Relaxed structures from a DFT study of N on O's site in amorphous In-Ga-Zn oxide (In:Ga:Zn = 1:1:2)

They can include metastable forms and reference structures, such as a clean host or a free molecule. Learned potentials proposed many of the starting structures, and made any amorphous part.

A periodic cell (Ga18In18NO89Zn36, charge -1), relaxed in HSE06:
162
Lattice="12.7258 0 0 0 12.7258 0 0 0 12.7258" pbc="T T T"
In 6.606 6.015 0.045
Zn 6.22 10.167 0.028
In 3.476 2.174 0.096
Zn 10.808 7.296 0.097
O 7.186 11.783 0.098
O 4.333 4.023 0.253
Ga 0.698 8.882 0.293
O 12.479 1.06 0.398
O 9.905 2.459 0.44
O 9.971 12.235 0.377
Zn 0.758 5.599 0.585
O 7.626 7.803 0.57
O 12.358 10.352 0.807
O 2.33 8.442 0.881
Ga 8.297 3.131 1.045
O 12.573 7.364 0.974
In 0.975 12.151 1.097
O 7.015 1.798 1.176
O 12.258 4.314 1.337
O 2.254 1.187 1.421
O 2.551 5.509 1.566
Zn 3.573 9.695 1.597
Zn 8.505 11.584 1.552
Zn 10.768 0.898 1.663
O 9.533 9.747 1.654
Zn 0.397 2.528 1.779
O 5.583 9.731 1.878
O 5.6 5.878 1.955
Ga 8.79 8.093 2.023
Ga 4.202 4.647 2.092
O 10.242 6.908 2.09
Zn 10.664 4.962 2.371
Zn 2.378 7.223 2.438
O 2.398 11.012 2.418
O 8.895 4.06 2.534
O 4.438 2.814 2.692
In 11.18 10.645 2.654
Zn 3.137 0.092 2.842
O 4.992 12.654 2.777
Zn 6.003 1.541 2.869
Zn 12.014 7.51 2.885
In 5.72 7.74 2.89
O 11.665 1.949 3.013
O 12.725 12.082 2.975
O 9.991 12.29 3.075
Ga 5.786 11.073 3.192
O 3.748 8.264 3.251
O 7.518 11.565 3.262
O 7.698 7.859 3.446
O 1.459 2.894 3.492
O 11.985 9.16 3.824
O 0.989 6.843 3.877
O 3.423 4.861 3.992
Ga 3.233 2.984 4.057
Ga 8.034 3.729 4.099
Zn 0.218 0.98 4.238
O 7.235 2.066 4.223
In 0.997 4.783 4.17
O 11.563 4.812 4.17
In 1.166 10.768 4.213
Ga 8.903 11.743 4.43
Zn 10.954 2.909 4.494
O 2.089 0.069 4.556
O 5.255 10.365 4.761
O 6.992 4.965 4.877
O 5.554 7.368 5.07
In 7.647 6.899 5.347
In 3.983 8.799 5.323
O 9.447 10.273 5.343
O 9.26 3.121 5.391
Zn 4.364 5.85 5.367
O 1.947 9.259 5.381
O 3.333 2.346 5.741
Zn 10.95 5.777 5.716
Ga 1.313 7.516 5.679
O 12.446 11.006 5.692
O 12.034 1.879 5.845
O 9.669 7.139 5.755
Ga 8.049 1.743 5.949
In 11.271 9.244 5.934
O 8.831 0.077 5.972
Ga 2.974 0.562 6.088
O 1.278 4.537 6.184
O 2.955 7.052 6.418
O 12.361 7.325 6.385
Zn 5.65 11.113 6.481
Zn 6.415 4.048 6.589
O 4.656 12.718 6.586
Zn 10.648 1.064 6.878
O 4.742 4.856 6.946
O 6.603 2.158 6.979
Zn 12.698 3.334 7.039
In 2.947 3.805 7.313
O 4.426 9.656 7.269
O 11.073 4.536 7.355
O 7.441 7.413 7.409
In 9.135 10.931 7.37
Zn 0.258 11.714 7.364
O 1.904 0.071 7.461
O 7.938 4.786 7.598
Zn 9.326 7.731 7.684
O 7.055 10.469 7.656
Zn 6.13 8.723 7.832
Ga 5.377 1.106 7.865
O 9.203 2.003 7.856
N 10.384 9.345 7.916
O 11.176 12.295 7.899
Ga 9.443 3.851 8.045
Zn 11.91 6.302 8.146
Zn 3.474 6.713 8.361
O 4.015 2.156 8.482
O 1.255 2.911 8.459
In 2.919 10.223 8.489
O 0.927 10.359 8.625
In 6.76 5.893 8.933
O 5.287 7.358 8.997
O 6.318 0.195 9.117
Zn 8.067 1.054 9.18
O 3.163 4.938 9.158
O 0.7 6.11 9.154
O 10.349 6.851 9.182
In 2.291 1.133 9.265
O 8.849 11.924 9.316
O 2.96 8.391 9.634
Zn 6.984 11.131 9.573
Ga 10.657 12.265 9.635
Zn 10.834 9.013 9.775
O 3.379 11.864 9.755
O 9.307 4.048 9.903
Zn 4.342 3.557 9.962
O 6.093 4.211 9.974
In 1.306 4.326 10.107
O 0.646 0.336 10.26
Zn 1.346 7.416 10.377
Ga 9.581 5.782 10.463
O 10.725 1.102 10.557
In 0.702 10.934 10.589
O 11.331 10.888 10.615
O 7.867 6.55 10.667
Zn 7.624 3.476 10.818
In 4.754 8.447 10.752
O 6.715 9.55 10.755
O 2.807 2.598 10.892
O 7.692 1.513 11.177
O 12.581 3.279 11.228
O 0.438 8.891 11.206
Ga 12.394 1.472 11.299
Zn 8.157 8.371 11.414
O 1.68 5.813 11.629
O 10.065 8.698 11.624
Ga 3.717 11.736 11.55
Zn 9.416 0.953 11.948
O 10.535 5.626 11.985
O 4.907 6.854 12
O 4.397 10.109 12.059
O 4.688 0.519 12.195
O 1.986 11.456 12.162
Zn 11.147 3.856 12.401
Zn 3.426 5.713 12.388
Zn 10.58 10.473 12.439
Ga 6.539 0.71 12.453
O 7.693 4.338 12.571
